Relaxed structures: Ag(111) on TiAl-ended Ti3AlC(001) (antiperovskite structure)

The metal film is strained to fit the substrate, and the learned potential PET-MAD placed it. DFT then relaxed the substrate's upper half and the film's two nearest planes, with the rest of the film rigid.

The substrate's slab alone (10 Al, 10 C and 30 Ti atoms), relaxed in r2SCAN+rVV10:
50
Lattice="4.1604 4.1604 0 -8.3208 12.4811 0 0 0 26.9429" pbc="T T F"
C 2.081 2.081 5.5
C -2.08 6.241 5.5
C 2.08 6.241 5.5
C -6.24 10.401 5.5
C -2.08 10.401 5.5
Ti 0 2.08 5.815
Ti -2.08 4.16 5.813
Ti 2.08 4.16 5.813
Ti -4.16 6.241 5.815
Ti 0 6.241 5.815
Ti -2.08 8.321 5.813
Ti -4.16 10.401 5.815
Ti -6.241 12.481 5.813
Ti -2.08 12.481 5.813
Ti -4.16 14.561 5.815
Al 0 0 7.747
Ti 2.08 2.08 7.747
Al 0 4.16 7.747
Ti -2.08 6.241 7.747
Ti 2.08 6.241 7.747
Al -4.16 8.321 7.747
Al 0 8.321 7.747
Ti -6.241 10.401 7.747
Ti -2.08 10.401 7.747
Al -4.16 12.481 7.747
Ti 0 2.08 9.827
C 2.08 2.08 9.827
Ti -2.08 4.16 9.827
Ti 2.08 4.16 9.827
Ti -4.16 6.241 9.827
C -2.08 6.241 9.827
Ti 0 6.241 9.827
C 2.08 6.241 9.827
Ti -2.08 8.321 9.827
C -6.241 10.401 9.827
Ti -4.16 10.401 9.827
C -2.08 10.401 9.827
Ti -6.241 12.481 9.827
Ti -2.08 12.481 9.827
Ti -4.16 14.561 9.827
Al 0 0 11.765
Al 0 4.16 11.765
Al -4.16 8.321 11.765
Al 0 8.321 11.765
Al -4.16 12.481 11.765
Ti 2.08 2.08 11.875
Ti -2.081 6.241 11.875
Ti 2.08 6.241 11.875
Ti -6.241 10.401 11.875
Ti -2.081 10.401 11.875

The strained film alone (48 Ag atoms), relaxed in r2SCAN+rVV10:
48
Lattice="4.1604 4.1604 0 -8.3208 12.4811 0 0 0 26.9429" pbc="T T F"
Ag -0.348 2.596 14.179
Ag 1.732 4.676 14.179
Ag -1.042 5.37 14.179
Ag -3.815 6.063 14.179
Ag 1.039 7.45 14.179
Ag -1.735 8.143 14.179
Ag -4.509 8.837 14.179
Ag -2.428 10.917 14.179
Ag -5.202 11.61 14.179
Ag -7.975 12.304 14.179
Ag -3.122 13.691 14.179
Ag -5.895 14.384 14.179
Ag 0.843 1.403 16.518
Ag 2.923 3.483 16.518
Ag 0.149 4.176 16.518
Ag -2.624 4.87 16.518
Ag 2.23 6.256 16.518
Ag -0.544 6.95 16.518
Ag -3.318 7.643 16.518
Ag -1.237 9.723 16.518
Ag -4.011 10.417 16.518
Ag -6.785 11.11 16.518
Ag -1.931 12.497 16.518
Ag -4.704 13.19 16.518
Ag 1.336 2.988 18.831
Ag -1.438 3.681 18.831
Ag 3.416 5.068 18.831
Ag 0.642 5.762 18.831
Ag -2.131 6.455 18.831
Ag -0.051 8.535 18.831
Ag -2.825 9.229 18.831
Ag -5.598 9.922 18.831
Ag -0.744 11.309 18.831
Ag -3.518 12.002 18.831
Ag -6.291 12.696 18.831
Ag -4.211 14.776 18.831
Ag -0.282 2.526 21.183
Ag 1.798 4.606 21.183
Ag -0.975 5.299 21.183
Ag -3.749 5.993 21.183
Ag 1.105 7.38 21.183
Ag -1.669 8.073 21.183
Ag -4.442 8.766 21.183
Ag -2.362 10.846 21.183
Ag -5.136 11.54 21.183
Ag -7.909 12.233 21.183
Ag -3.056 13.62 21.183
Ag -5.829 14.314 21.183
